Relaxed structures: amorphous SiO2/HfO2 with an oxide layer of 50% Al and 50% Ti

Each slab has the added oxide between SiO2 below and HfO2 above. Learned potentials melted, quenched and relaxed it. DFT then relaxed only its middle, for up to 12 steps.

A slab (Al4Hf24O110Si24Ti4), relaxed in r2SCAN:
166
Lattice="10.5 0 0 0 10.5 0 0 0 29" pbc="T T F"
O 9.397 2.346 5.359
O 0.727 4.237 5.392
O 8.346 4.826 5.366
O 1.41 1.772 5.829
Si 9.644 3.925 5.761
O 10.32 10.194 5.85
O 3.377 3.662 6.036
O 6.551 6.678 5.972
Si 10.37 1.303 6.145
Si 1.814 3.294 6.239
O 2.364 9.515 6.354
Si 7.235 5.285 6.482
O 6.019 4.172 6.627
O 4.699 8.564 6.578
Si 0.819 9.331 6.804
O 4.219 6.012 6.897
Si 4.443 4.417 7.02
Si 5.361 7.169 6.964
O 0.429 7.787 7.133
O 9.6 4.135 7.348
Si 3.451 9.07 7.482
O 9.992 1.498 7.726
O 1.483 3.366 7.837
O 7.773 5.666 7.992
O 2.749 7.837 8.32
O 0.869 9.965 8.305
O 4.112 3.984 8.545
Si 0.24 4.218 8.466
Si 1.226 7.245 8.481
O 5.928 7.349 8.492
O 4.053 10.207 8.485
O 0.948 5.666 8.578
Si 10.428 0.563 8.98
Si 7.37 6.81 9.04
O 8.262 8.167 8.98
O 6.606 10.384 9.079
Si 5.124 0.385 9.497
O 5.081 1.997 9.638
O 9.111 10.439 9.749
Si 7.785 9.509 9.774
Si 4.143 3.275 9.947
O 0.064 3.682 9.99
O 0.843 7.743 10.004
O 0.766 1.21 10.167
O 2.665 2.895 10.414
O 7.533 6.127 10.488
Si 1.112 2.667 10.757
O 4.643 4.403 11.004
O 4.813 10.453 10.995
O 5.037 7.021 11.229
O 7.121 8.919 11.178
O 2.575 6.235 11.338
Si 1.788 7.678 11.319
O 2.857 8.873 11.366
Si 4.104 5.774 11.676
Si 7.904 5.937 12.066
Si 6.056 8.008 12.053
Si 3.924 9.797 12.139
O 1.036 2.633 12.366
O 9.341 6.627 12.383
O 7.912 4.412 12.461
O 0.939 7.937 12.673
O 6.903 6.935 12.918
O 3.195 0.422 13.021
O 5.049 8.921 12.96
O 4.16 5.441 13.283
O 8.505 1.625 13.392
Si 10.023 7.669 13.383
Ti 1.769 1.424 13.564
Al 8.144 3.256 13.722
O 9.248 8.992 13.947
O 0.498 0.351 13.979
Al 9.248 0.319 14.144
O 1.763 4.905 14.322
Si 3.301 5.22 14.606
O 6.845 3.421 14.899
O 10.308 7.001 14.876
O 9.333 4.172 14.967
O 2.245 2.148 15.19
Ti 0.278 5.239 15.349
O 1.739 8.835 15.617
O 3.935 4.038 15.682
O 3.562 6.41 15.676
O 9.105 0.194 15.92
O 7.361 6.388 15.853
O 4.74 1.447 16.002
Si 3.516 2.442 16.121
O 4.972 8.9 16.063
Hf 10.312 8.889 16.146
Hf 7.611 4.395 16.292
Ti 3.218 8.297 16.412
Ti 6.497 7.725 16.683
Al 4.408 5.282 17.031
O 0.707 5.387 17.029
O 7.081 9.512 17.282
Hf 5.323 0.068 17.355
O 8.518 3.149 17.617
O 5.975 4.381 17.602
O 5.184 6.744 17.573
O 3.021 2.369 17.696
O 10.076 7.721 17.682
O 3.26 9.985 17.692
O 0.219 10.111 17.738
Hf 8.812 0.983 17.805
O 2.655 7.505 17.954
O 6.758 1.362 18.087
O 3.201 5.01 18.249
O 0.022 2.019 18.313
O 7.314 7.388 18.306
Hf 1.697 0.819 18.459
Al 1.661 5.921 18.545
Hf 6.292 5.896 19.295
O 5.202 9.675 19.263
Hf 6.642 2.947 19.411
Hf 9.808 3.612 19.435
O 8.769 10.07 19.366
O 1.114 4.491 19.517
O 7.98 4.715 19.536
Hf 3.39 8.645 19.53
Hf 10.371 8.617 19.464
Hf 3.297 3.451 19.598
Hf 7.156 8.945 19.566
O 1.687 9.766 19.79
O 4.879 2.028 19.938
O 1.415 7.162 19.948
O 1.899 1.959 20.05
O 8.463 2.119 20.022
O 5.124 4.463 19.958
O 5.029 7.287 20.094
O 8.635 7.593 20.167
O 3.274 3.264 21.652
O 6.774 3.266 21.653
O 10.268 3.268 21.654
O 3.273 8.516 21.664
O 6.775 8.518 21.665
O 10.266 8.519 21.666
O 3.275 0.737 21.849
O 6.776 0.738 21.852
O 10.275 0.74 21.852
O 3.276 5.991 21.856
O 6.777 5.991 21.857
O 10.276 5.993 21.86
Hf 1.525 1.853 22.135
Hf 5.027 1.852 22.135
Hf 8.525 1.856 22.138
Hf 1.526 7.105 22.149
Hf 5.028 7.104 22.149
Hf 8.525 7.109 22.152
Hf 3.276 4.515 23.238
Hf 6.777 4.515 23.24
Hf 10.276 4.517 23.241
Hf 3.275 9.771 23.244
Hf 6.776 9.77 23.247
Hf 10.274 9.772 23.248
O 1.525 3.223 23.606
O 5.025 3.222 23.607
O 8.524 3.223 23.613
O 1.523 8.476 23.619
O 5.024 8.475 23.621
O 8.523 8.476 23.627
O 1.527 0.418 23.666
O 5.024 0.418 23.667
O 8.526 0.419 23.669
O 1.529 5.663 23.672
O 5.026 5.662 23.671
O 8.527 5.664 23.673

A slab (Al4Hf24O110Si24Ti4), relaxed in r2SCAN:
166
Lattice="10.5 0 0 0 10.5 0 0 0 29" pbc="T T F"
O 9.19 0.723 5.382
O 6.332 1.3 5.362
O 3.861 0.31 5.525
O 1.359 10.039 5.608
O 3.289 8.157 5.788
O 3.444 5.372 5.941
Si 7.74 1.018 6.136
Si 4.929 1.329 6.215
Si 2.856 9.693 6.171
Si 10.483 0.13 6.253
O 4.402 2.863 6.295
Si 3.821 6.833 6.568
O 5.456 6.79 6.585
O 1.947 3.514 6.941
Si 3.469 4.04 6.891
O 7.414 4.981 6.854
O 7.447 10.14 6.918
O 8.003 7.577 6.951
O 0.426 1.409 7.123
O 7.867 2.301 7.122
O 9.841 3.925 7.089
O 9.927 9.384 7.127
Si 6.879 6.454 7.279
Si 0.567 2.962 7.515
Si 8.284 3.799 7.55
Si 8.409 9.022 7.556
O 5.157 0.792 7.749
O 3.045 9.826 7.801
O 3.082 6.84 8.046
O 3.98 4.497 8.396
O 5.314 8.679 8.569
Si 4.472 10.071 8.575
O 6.716 6.516 8.899
O 0.556 2.949 9.133
O 8.104 3.951 9.142
O 8.279 9.181 9.148
Si 3.403 5.799 9.265
O 9.384 0.942 9.656
Si 5.698 7.549 9.699
O 4.335 10.488 10.117
O 4.532 6.535 10.166
Si 10.436 1.982 10.296
O 2.189 5.543 10.287
Si 8.416 10.311 10.28
O 6.941 0.436 10.544
Si 8.897 4.389 10.487
O 10.17 5.402 10.565
O 5.948 8.546 10.995
Si 5.623 10.16 11.059
O 9.564 3.04 11.201
O 0.891 1.129 11.267
O 7.681 4.965 11.371
Si 1.062 5.51 11.487
O 8.988 9.697 11.651
O 8.086 7.309 12.342
O 5.153 0.368 12.441
O 1.41 4.221 12.478
O 1.037 6.718 12.575
Si 8.031 5.775 12.727
Si 1.348 1.013 12.829
O 2.783 1.802 12.761
O 5.041 3.06 12.899
Si 8.507 8.774 12.91
Si 4.341 1.646 13.092
O 7.908 2.797 13.149
O 9.483 5.226 13.254
O 1.721 10.06 13.435
Ti 9.561 3.288 13.512
O 7.142 9.383 13.516
Al 6.457 3.582 13.738
O 0.173 1.679 13.76
O 6.934 5.294 13.822
O 9.724 8.572 13.917
Ti 2.453 4.438 14.107
O 4.059 8.998 14.169
O 3.755 5.608 14.424
Hf 0.168 6.896 14.442
Ti 5.704 9.918 14.496
O 4.516 1.126 14.629
Si 2.555 9.348 14.654
O 7.137 1.032 15.283
O 2.682 3.021 15.275
O 9.274 3.364 15.252
O 1.263 5.168 15.272
O 1.729 8.081 15.301
O 6.323 3.504 15.518
O 8.94 6.428 15.485
Ti 7.496 5.441 15.887
Hf 9.153 1.411 15.997
Al 3.433 1.521 16.047
Al 4.275 6.175 16.015
O 5.903 9.217 16.04
O 2.635 10.34 15.991
O 5.991 6.35 16.12
Si 6.39 2.077 16.308
O 9.537 10.131 16.595
O 5.018 1.631 17.028
Hf 1.894 4.032 17.158
O 3.615 5.021 17.168
O 3.873 7.484 17.316
O 7.651 2.092 17.4
O 10.288 2.334 17.486
O 2.677 2.145 17.551
O 7.83 4.734 17.573
O 0.131 4.869 17.696
O 0.308 7.799 17.732
Hf 2.138 8.75 17.705
O 7.468 7.561 17.863
Hf 5.611 8.678 17.939
Hf 8.984 8.911 18.134
Al 9.26 3.883 18.306
O 4.043 9.915 18.514
O 7.001 10.012 18.453
O 1.442 10.29 18.637
Hf 3.818 1.317 19.089
Hf 0.37 1.275 19.212
O 2.106 5.028 19.151
Hf 3.86 6.062 19.155
Hf 0.35 6.288 19.213
Hf 7.479 1.209 19.298
O 5.57 5.082 19.279
Hf 7.303 6.064 19.252
O 9.244 0.017 19.374
O 2.218 7.613 19.511
O 9.128 5.15 19.629
O 5.62 2.035 19.669
O 9.062 2.566 19.651
O 5.523 7.588 19.663
O 2.087 2.228 19.824
O 9.221 7.681 19.755
O 0.365 1.187 21.346
O 3.862 1.188 21.348
O 7.364 1.187 21.347
O 0.366 6.438 21.35
O 3.863 6.437 21.351
O 7.361 6.439 21.351
O 0.363 3.709 21.539
O 3.863 3.71 21.543
O 7.364 3.71 21.541
O 0.363 8.959 21.541
O 3.866 8.962 21.54
O 7.362 8.959 21.544
Hf 2.112 2.591 21.831
Hf 5.613 2.592 21.832
Hf 9.113 2.591 21.831
Hf 2.114 7.842 21.834
Hf 5.612 7.84 21.837
Hf 9.113 7.841 21.835
Hf 0.364 5.175 22.929
Hf 3.862 5.175 22.932
Hf 7.363 5.175 22.93
Hf 0.364 10.426 22.927
Hf 3.865 10.426 22.929
Hf 7.364 10.425 22.93
O 2.112 1.215 23.304
O 5.614 1.21 23.299
O 9.113 1.211 23.3
O 2.113 6.466 23.307
O 5.61 6.461 23.306
O 9.113 6.462 23.304
O 2.111 4.024 23.358
O 5.614 4.02 23.361
O 9.114 4.022 23.359
O 2.115 9.276 23.357
O 5.612 9.269 23.366
O 9.114 9.272 23.362

A slab (Al4Hf24O110Si24Ti4), relaxed in r2SCAN:
166
Lattice="10.5 0 0 0 10.5 0 0 0 29" pbc="T T F"
O 3.067 4.83 5.424
O 5.625 4.54 5.544
O 4.667 7.1 5.493
O 2.52 8.545 5.62
O 5.421 1.825 5.805
O 1.335 2.779 5.834
Si 4.436 5.567 5.938
O 4.965 9.688 5.937
O 0.708 10.421 5.877
O 0.04 7.7 5.954
O 9.241 5.176 6.065
Si 4.02 8.399 6.229
O 3.071 0.876 6.326
O 7.597 3.036 6.303
Si 1.106 8.886 6.337
Si 1.522 1.25 6.44
Si 5.995 3.208 6.409
Si 2.011 4.146 6.466
Si 4.64 0.647 6.571
Si 10.241 6.297 6.732
O 1.077 5.396 6.92
Si 8.636 4.002 7.034
O 4.352 5.691 7.559
O 9.753 3.099 7.775
O 2.792 3.655 7.82
O 5.402 3.393 7.934
O 3.855 8.33 7.859
O 1.115 1.322 7.985
O 1.316 8.785 7.964
O 5.012 0.699 8.155
O 7.817 4.798 8.19
O 9.558 6.74 8.152
Si 4.153 4.334 8.418
Si 10.461 2.067 8.793
Si 2.661 8.774 8.881
Si 8.626 5.834 9.12
O 9.573 0.993 9.59
Si 4.466 0.508 9.658
O 3.12 10.081 9.666
O 7.535 6.852 9.776
O 2.521 7.438 9.834
O 0.75 2.991 9.896
O 3.909 4.929 9.899
O 5.02 7.348 10.334
O 3.948 1.88 10.358
O 9.315 5.14 10.414
Si 3.677 6.465 10.448
O 5.683 10.427 10.528
Si 6.496 7.149 10.976
Si 9.617 0.549 11.165
O 10.458 9.685 11.395
Si 0.771 2.992 11.49
O 8.095 0.386 11.593
O 6.955 8.517 11.732
Si 6.7 10.109 11.741
O 10.372 7.088 11.806
Si 9.782 5.588 11.927
O 10.328 1.78 11.982
Si 3.663 1.928 11.966
O 3.241 6.171 11.983
O 0.491 4.462 12.142
O 6.349 5.972 12.056
O 2.288 2.885 12.162
O 3.224 0.469 12.514
Si 0.187 8.512 12.511
O 4.87 2.56 12.743
O 1.859 8.377 12.749
O 6.091 0.15 13.119
O 8.793 5.508 13.164
Si 2.747 7.043 13.246
Ti 2.065 4.178 13.84
Ti 6.999 5.7 13.76
O 10.092 8.843 13.924
Ti 2.842 9.814 13.874
O 3.891 7.901 13.963
O 1.945 6.004 14.144
Al 5.137 3.052 14.4
O 6.412 4.194 14.412
Si 5.785 0.19 14.692
O 0.697 3.567 14.702
O 3.506 3.656 14.697
O 6.307 6.929 14.849
O 1.571 10.482 14.787
O 4.338 10.003 14.981
Al 5.113 8.173 15.307
O 6.619 9.447 15.327
O 5.751 1.646 15.378
Ti 0.296 9.23 15.747
O 1.639 8.022 16.047
O 9.299 0.044 16.116
O 9.391 8.032 16.284
Al 0.476 3.848 16.388
Al 8.035 9.274 16.391
O 4.426 7.802 16.881
O 0.533 2.244 17.178
O 1.705 4.767 17.228
O 9.747 4.756 17.218
Hf 2.409 6.703 17.463
O 7.326 7.968 17.544
O 4.008 0.165 17.687
O 7.559 2.476 17.653
O 3.928 2.606 17.67
O 4.122 5.47 17.703
O 0.748 10.104 17.674
O 7.354 10.49 17.651
O 7.324 5.415 17.758
Hf 9.065 6.636 17.802
Hf 9.215 1.296 17.869
Hf 2.265 1.386 18.047
Hf 5.703 1.538 17.964
Hf 5.74 6.631 18.082
O 0.537 6.98 18.291
O 2.559 8.111 18.998
Hf 0.525 4.363 19.133
Hf 7.651 3.961 19.152
Hf 3.9 4.091 19.169
Hf 4.047 9.411 19.222
O 2.062 2.894 19.347
O 9.465 2.923 19.252
O 5.767 2.994 19.338
O 9.157 8.176 19.295
Hf 0.605 8.897 19.252
Hf 7.444 9.278 19.274
O 5.659 8.182 19.431
O 9.174 0.206 19.571
O 5.763 0.281 19.643
O 2.284 0.146 19.68
O 2.281 5.443 19.677
O 5.657 5.471 19.729
O 9.218 5.46 19.663
O 0.495 4.306 21.312
O 3.993 4.304 21.314
O 7.492 4.305 21.312
O 0.494 9.556 21.31
O 3.993 9.554 21.311
O 7.494 9.555 21.309
O 0.496 1.583 21.505
O 3.995 1.582 21.506
O 7.494 1.582 21.504
O 0.495 6.832 21.506
O 3.994 6.831 21.509
O 7.495 6.831 21.505
Hf 2.244 0.469 21.795
Hf 5.744 0.469 21.794
Hf 9.245 0.469 21.794
Hf 2.244 5.718 21.797
Hf 5.744 5.718 21.797
Hf 9.245 5.718 21.796
Hf 0.495 3.054 22.895
Hf 3.995 3.053 22.896
Hf 7.495 3.054 22.895
Hf 0.495 8.305 22.895
Hf 3.996 8.304 22.896
Hf 7.495 8.304 22.892
O 2.245 1.907 23.32
O 5.745 1.908 23.319
O 9.244 1.907 23.318
O 2.242 4.349 23.272
O 5.744 4.35 23.271
O 9.244 4.347 23.268
O 2.244 7.158 23.321
O 5.746 7.159 23.319
O 9.245 7.157 23.32
O 2.242 9.599 23.269
O 5.745 9.6 23.268
O 9.243 9.598 23.266

A slab (Al4Hf24O110Si24Ti4), relaxed in r2SCAN:
166
Lattice="10.5 0 0 0 10.5 0 0 0 29" pbc="T T F"
O 4.816 9.271 5.418
O 5.303 1.534 5.544
O 2.946 6.941 5.641
O 7.318 10.379 5.629
O 1.127 8.597 5.732
O 5.71 4.229 5.845
Si 5.718 0.02 5.992
O 1.994 0.681 6.061
O 5.503 6.865 6.126
Si 4.252 7.87 6.134
O 0.053 6.23 6.208
O 7.854 5.862 6.344
Si 1.434 7.113 6.327
O 9.991 10.393 6.335
Si 5.011 2.874 6.426
O 3.381 3.003 6.392
O 0.699 2.908 6.502
Si 8.499 0.38 6.641
O 8.59 2.023 6.619
Si 6.28 5.552 6.632
Si 1.025 9.971 6.56
Si 2.096 2.129 6.817
Si 9.253 5.872 7.176
Si 9.8 2.844 7.349
O 5.594 0.103 7.615
O 3.852 8.416 7.601
O 9.397 4.352 7.715
O 1.685 7.072 7.946
O 5.571 2.79 7.971
O 1.512 9.627 8.091
O 8.112 10.235 8.084
O 6.005 5.307 8.233
O 2.183 1.842 8.422
O 9.069 6.907 8.44
Si 2.499 8.381 8.482
O 10.091 1.973 8.685
Si 6.66 10.375 8.797
Si 5.738 3.947 9.11
Si 0.97 1.946 9.502
O 6.697 1.125 9.834
O 6.476 9.087 9.779
O 4.31 3.707 9.896
Si 9.226 6.859 10.032
O 6.951 3.603 10.107
O 2.919 8.476 10.074
O 0.21 6.439 10.431
O 0.798 0.68 10.481
O 1.232 3.264 10.466
O 8.916 8.345 10.555
O 8.116 5.856 10.691
O 3.222 1.269 11.014
Si 6.896 2.224 10.989
Si 4.055 2.64 11.084
Si 7.464 8.843 11.081
Si 1.821 0.722 11.724
Si 3.043 8.581 11.727
O 5.451 2.329 11.806
O 5.63 5.399 11.942
O 7.731 10.167 11.875
Si 7.128 6.06 11.964
Al 0.872 6.446 11.972
O 6.888 7.658 12.049
Si 1.537 3.454 12.062
O 7.954 2.226 12.2
O 3.231 3.572 12.201
O 2.487 7.144 12.286
O 1.969 9.732 12.256
O 4.398 9.015 12.498
O 1.299 1.954 12.705
O 0.963 4.808 12.655
Al 8.095 0.586 13.277
Ti 4.695 4.533 13.251
O 7.839 5.348 13.259
O 0.233 7.42 13.299
Al 4.915 9.995 13.865
O 9.591 10.014 14.043
O 6.492 0.294 14.07
Ti 7.773 3.53 14.088
O 3.614 5.516 14.126
O 3.745 0.73 14.29
O 5.957 3.725 14.311
Si 9.923 8.415 14.352
O 8.63 1.871 14.482
Hf 1.98 6.723 14.603
O 8.489 7.752 14.564
O 5.696 6.788 15.306
Hf 7.59 6.28 15.421
O 1.316 10.354 15.44
O 8.387 4.362 15.514
O 1.163 2.331 15.647
O 1.404 5.269 15.627
O 0.448 8.067 15.616
Ti 2.686 1.013 15.703
Hf 10.054 1.005 15.705
O 3.188 7.858 15.694
O 5.266 9.345 15.674
Al 6.46 0.304 15.866
Si 4.766 7.817 16.164
O 7.996 10.254 16.431
O 5.96 1.787 16.568
O 3.295 2.397 16.913
Hf 1.647 3.842 17.005
O 9.441 2.313 17.162
O 7.953 6.997 17.177
Hf 1.336 9.103 17.295
O 2.973 10.439 17.343
O 3.465 4.739 17.519
O 10.341 10.488 17.451
Hf 5.154 3.259 17.569
O 6.882 4.464 17.698
O 10.37 4.794 17.695
O 4.83 7.323 17.713
Ti 8.702 3.855 17.973
Hf 8.416 9.108 18.013
O 1.978 7.46 18.288
O 10.142 8.142 18.314
O 1.374 2.522 18.682
Hf 2.958 1.339 18.89
Hf 3.429 6.199 18.908
Hf 6.823 6.418 18.919
Hf 0.073 6.333 19.023
O 6.921 8.369 18.996
Hf 10.125 1.357 19.054
O 4.742 2.244 19.116
O 8.845 2.921 19.448
O 8.653 5.577 19.417
O 1.709 5.239 19.529
O 5.177 5.353 19.523
O 8.736 10.436 19.489
O 1.513 10.481 19.483
O 3.388 1.205 21.134
O 6.883 1.202 21.136
O 10.388 1.201 21.14
O 3.39 6.455 21.142
O 6.885 6.452 21.145
O 10.385 6.451 21.145
O 3.382 3.928 21.337
O 6.884 3.927 21.336
O 10.388 3.924 21.335
O 3.384 9.18 21.34
O 6.886 9.174 21.335
O 10.385 9.175 21.331
Hf 1.635 5.04 21.629
Hf 5.134 5.042 21.63
Hf 8.637 5.041 21.627
Hf 1.634 10.291 21.621
Hf 5.136 10.289 21.622
Hf 8.635 10.29 21.621
Hf 3.385 2.452 22.722
Hf 6.883 2.454 22.72
Hf 10.386 2.455 22.723
Hf 3.385 7.705 22.726
Hf 6.886 7.703 22.727
Hf 10.386 7.707 22.724
O 1.643 1.159 23.095
O 5.137 1.159 23.094
O 8.628 1.162 23.092
O 8.637 3.601 23.147
O 1.641 6.412 23.098
O 5.135 6.409 23.104
O 8.637 6.411 23.1
O 5.136 8.849 23.148
O 1.631 8.852 23.149
O 8.636 8.853 23.148
O 1.633 3.599 23.155
O 5.131 3.599 23.15

A slab (Al4Hf24O110Si24Ti4), relaxed in r2SCAN:
166
Lattice="10.5 0 0 0 10.5 0 0 0 29" pbc="T T F"
O 3.835 1.949 5.391
O 5.42 7.312 5.39
O 4.566 9.791 5.474
O 4.214 4.76 5.638
O 7.179 9.641 5.552
O 2.009 0.063 5.825
O 2.869 7.014 5.929
O 0.617 8.298 5.882
O 9.753 10.49 5.883
Si 3.579 0.453 6.034
O 0.619 5.64 6.017
Si 5.799 8.831 5.956
Si 4.319 6.324 6.134
O 7.817 1.751 6.241
Si 3.627 3.347 6.237
Si 8.202 0.136 6.364
O 2.006 3.444 6.415
Si 0.658 9.84 6.379
O 9.778 3.491 6.525
Si 1.352 7.005 6.478
Si 0.667 4.243 6.848
Si 8.435 2.931 7.225
O 5.976 8.555 7.549
O 3.978 0.544 7.613
O 4.425 3.103 7.633
O 7.401 4.099 7.748
O 4.625 6.351 7.736
O 0.725 9.852 7.988
O 8.092 10.269 7.958
O 1.272 7.04 8.111
O 0.771 4.534 8.446
Si 4.677 1.736 8.471
O 8.822 2.155 8.592
Si 5.634 7.336 8.562
O 6.238 1.427 8.795
Si 7.788 0.97 9.007
O 6.863 6.361 9.012
Si 7.13 4.786 9.193
Si 1.026 5.911 9.264
Si 0.972 9.693 9.581
O 4.777 7.946 9.802
O 3.936 1.788 9.875
O 2.098 8.55 9.921
O 5.798 4.272 9.981
O 1.625 0.553 10.188
O 8.341 4.589 10.241
O 10.263 6.297 10.175
O 2.236 5.609 10.318
O 10.083 9.363 10.335
O 8.081 0.573 10.524
Si 3.518 8.445 10.699
Si 3.071 0.868 10.861
Si 9.332 5.44 11.21
O 3.808 9.948 11.233
Si 8.914 9.935 11.332
Si 5.657 4.764 11.522
O 7.76 8.791 11.595
O 6.118 6.312 11.695
Si 2.825 5.796 11.807
O 3.3 7.343 11.911
O 4.062 4.705 11.977
O 2.929 1.79 12.14
O 10.151 4.542 12.238
O 8.578 6.504 12.153
Si 7.245 7.387 12.291
O 6.263 3.618 12.464
O 9.649 0.084 12.627
O 2.038 5.169 13.108
Hf 3.035 3.118 13.516
Al 0.293 5.215 13.714
O 6.673 7.807 13.723
Al 0.175 0.745 13.891
O 1.356 2.095 14.102
Ti 6.356 3.289 14.25
O 7.517 4.909 14.306
O 10.446 6.824 14.253
O 4.644 2.402 14.395
O 7.337 1.821 14.572
O 0.773 9.739 14.653
O 8.116 9.731 15.027
O 0.188 4.21 15.144
Hf 9.755 8.345 15.164
O 9.763 1.271 15.336
Si 8.225 0.812 15.461
Hf 6.244 8.624 15.515
O 5.267 10.321 15.54
O 2.768 3.815 15.588
O 5.534 4.381 15.653
Al 1.278 2.753 15.824
Ti 6.968 5.585 15.804
O 5.245 6.837 15.944
O 8.019 7.336 16.051
O 2.93 8.645 16.32
O 2.359 1.186 16.372
Hf 3.821 5.344 16.439
Ti 1.681 9.867 16.377
Hf 4.52 1.264 16.615
O 8.162 4.095 16.607
Al 9.876 4.472 16.659
O 0.043 8.72 16.907
O 7.658 0.795 16.977
O 2.217 6.29 17.338
O 0.402 3.116 17.372
O 9.869 6.019 17.51
O 5.807 2.495 17.551
O 6.544 8.828 17.618
O 6.945 5.796 17.981
Ti 2.622 7.856 18.097
O 4.371 0.092 18.195
O 4.303 4.898 18.218
Hf 8.095 7.505 18.179
Hf 7.343 3.487 18.347
O 1.835 9.594 18.28
Si 7.943 0.509 18.535
O 8.864 9.706 18.654
O 8.652 1.913 18.94
O 4.196 7.664 19.023
Hf 5.414 9.36 19.242
Hf 0.088 2.639 19.386
O 9.274 4.256 19.358
Hf 0.146 5.813 19.358
Hf 5.46 5.914 19.419
Hf 0.19 9.291 19.394
O 9.46 7.487 19.625
O 6.772 0.362 19.654
O 1.462 7.564 19.727
O 0.722 0.731 19.803
O 6.685 7.622 19.84
O 1.335 4.181 19.865
O 6.459 4.238 19.938
O 0.125 2.399 21.513
O 5.37 2.415 21.511
O 0.128 5.902 21.514
O 5.373 5.905 21.512
O 0.121 9.408 21.507
O 5.372 9.402 21.504
O 2.649 2.409 21.711
O 7.898 2.409 21.706
O 2.652 5.906 21.707
O 7.904 5.903 21.701
O 2.649 9.408 21.699
O 7.896 9.404 21.711
Hf 1.533 0.656 21.993
Hf 6.786 0.657 21.993
Hf 1.536 4.157 21.999
Hf 6.782 4.157 21.996
Hf 1.536 7.657 21.991
Hf 6.785 7.652 21.993
Hf 4.12 2.408 23.097
Hf 9.37 2.404 23.095
Hf 4.121 5.907 23.097
Hf 9.369 5.903 23.094
Hf 4.12 9.406 23.087
Hf 9.372 9.404 23.092
O 0.163 0.652 23.467
O 2.972 0.655 23.518
O 5.412 0.658 23.46
O 8.223 0.657 23.52
O 0.163 4.152 23.469
O 2.972 4.16 23.528
O 5.414 4.16 23.471
O 8.222 4.157 23.523
O 8.223 7.65 23.52
O 0.163 7.659 23.461
O 2.973 7.66 23.518
O 5.413 7.657 23.464
